Relaxed crystal structures

PrP3O9·5H2O (P-1), relaxed in r2SCAN+rVV10:
{"group": "P-1", "cell": {"a": 7.513, "b": 8.95, "c": 9.592, "alpha": 78.03, "beta": 80.04, "gamma": 65.97}, "sites": [["Pr", "2i", 0.0621, 0.2557, 0.2682], ["H", "2i", 0.1923, 0.8658, 0.9402], ["H", "2i", 0.2245, 0.9602, 0.0457], ["H", "2i", 0.2331, 0.4928, 0.3232], ["H", "2i", 0.2686, 0.3628, 0.4616], ["H", "2i", 0.3417, 0.4926, 0.6114], ["H", "2i", 0.3522, 0.6732, 0.1241], ["H", "2i", 0.36, 0.6638, 0.5608], ["H", "2i", 0.3713, 0.3961, 0.1248], ["H", "2i", 0.4741, 0.2208, 0.0773], ["H", "2i", 0.4845, 0.4742, 0.7878], ["P", "2i", 0.1301, 0.2775, 0.8749], ["P", "2i", 0.1402, 0.0751, 0.6613], ["P", "2i", 0.4827, 0.1355, 0.6909], ["O", "2i", 0.0507, 0.2189, 0.7596], ["O", "2i", 0.0735, 0.2034, 0.0212], ["O", "2i", 0.0704, 0.4592, 0.8408], ["O", "2i", 0.0653, 0.1478, 0.5196], ["O", "2i", 0.1123, 0.923, 0.7395], ["O", "2i", 0.1794, 0.4176, 0.3872], ["O", "2i", 0.2964, 0.6045, 0.6356], ["O", "2i", 0.283, 0.8576, 0.0055], ["O", "2i", 0.317, 0.9795, 0.2773], ["O", "2i", 0.3495, 0.2972, 0.1174], ["O", "2i", 0.3633, 0.1877, 0.841], ["O", "2i", 0.372, 0.0332, 0.6496], ["O", "2i", 0.3871, 0.5615, 0.1801], ["O", "2i", 0.4554, 0.2873, 0.5814]]}

Na2MgZr(PO4)2(SO4) (Cc), relaxed in r2SCAN+rVV10:
{"group": "Cc", "cell": {"a": 15.194, "b": 8.869, "c": 8.902, "beta": 124.83}, "sites": [["Na", "4a", 0, 0.0705, 0], ["Na", "4a", 0.0854, 0.2589, 0.7551], ["Mg", "4a", 0.2106, 0.2504, 0.1773], ["Zr", "4a", 0.4143, 0.2517, 0.8031], ["P", "4a", 0.1611, 0.0961, 0.4686], ["P", "4a", 0.3131, 0.4586, 0.9974], ["S", "4a", 0.4592, 0.1007, 0.4831], ["O", "4a", 0.0446, 0.3244, -0.019], ["O", "4a", 0.0744, 0.175, 0.4846], ["O", "4a", 0.1519, 0.0727, 0.986], ["O", "4a", 0.146, 0.1362, 0.2907], ["O", "4a", 0.2336, 0.3623, 0.0022], ["O", "4a", 0.2667, 0.4272, 0.3461], ["O", "4a", 0.2701, 0.1604, 0.6336], ["O", "4a", 0.3556, 0.139, 0.3193], ["O", "4a", 0.3908, 0.4577, 0.6847], ["O", "4a", 0.3938, 0.3538, 0.9873], ["O", "4a", 0.4666, 0.1466, 0.6507], ["O", "4a", 0.4764, 0.0656, 0.9971]]}

Na2Al2(PO4)2(SO4) (Cc), relaxed in r2SCAN+rVV10:
{"group": "Cc", "cell": {"a": 14.481, "b": 8.375, "c": 8.543, "beta": 124.44}, "sites": [["Na", "4a", 0, 0.0652, 0], ["Na", "4a", 0.0858, 0.2667, 0.753], ["Al", "4a", 0.2119, 0.2509, 0.1868], ["Al", "4a", 0.421, 0.2541, 0.8107], ["P", "4a", 0.1726, 0.1039, 0.4905], ["P", "4a", 0.316, 0.4616, 1.0012], ["S", "4a", 0.4625, 0.0984, 0.504], ["O", "4a", 0.0546, 0.3266, 0.0016], ["O", "4a", 0.0746, 0.1813, 0.4874], ["O", "4a", 0.1649, 0.0785, 1.0088], ["O", "4a", 0.1582, 0.1322, 0.3005], ["O", "4a", 0.242, 0.3579, 0.0324], ["O", "4a", 0.242, 0.4307, 0.3312], ["O", "4a", 0.282, 0.1713, 0.6559], ["O", "4a", 0.3601, 0.1705, 0.3428], ["O", "4a", 0.4007, 0.4386, 0.6777], ["O", "4a", 0.392, 0.3554, 0.9724], ["O", "4a", 0.4762, 0.1303, 0.6846], ["O", "4a", 0.4653, 0.0748, 0.9852]]}

Be2PN3 (Cmc21), relaxed in r2SCAN+rVV10:
{"group": "Cmc2_1", "cell": {"a": 8.416, "b": 4.866, "c": 4.559}, "sites": [["Be", "8b", 0.1713, 0.1615, 0], ["P", "4a", 0, 0.3235, 0.4842], ["N", "4a", 0, 0.3506, 0.8559], ["N", "8b", 0.1601, 0.1732, 0.3793]]}

ZnGe(PO4)2 (C2/m), relaxed in r2SCAN+rVV10:
{"group": "C2/m", "cell": {"a": 7.651, "b": 5.145, "c": 6.391, "beta": 92.6}, "sites": [["Zn", "2a", 0, 0, 0], ["Ge", "2c", 0, 0, 0.5], ["P", "4i", 0.3461, 0, 0.268], ["O", "4i", 0.2344, 0, 0.4607], ["O", "4i", 0.2476, 0, 0.0607], ["O", "8j", 0.0333, 0.2538, 0.7168]]}

ZnGe(PO4)2 (P3221), relaxed in r2SCAN+rVV10:
{"group": "P3_221", "cell": {"a": 4.807, "c": 22.373}, "sites": [["Zn", "3b", 0.4772, 0, "1/6"], ["Ge", "3a", 0.4373, 0, "2/3"], ["P", "6c", 0.4523, 0.0054, 0.4161], ["O", "6c", 0.4219, 0.3425, 0.1967], ["O", "6c", 0.3845, 0.3074, 0.695], ["O", "6c", 0.3913, 0.2799, 0.426], ["O", "6c", 0.4161, 0.2866, 0.9413]]}
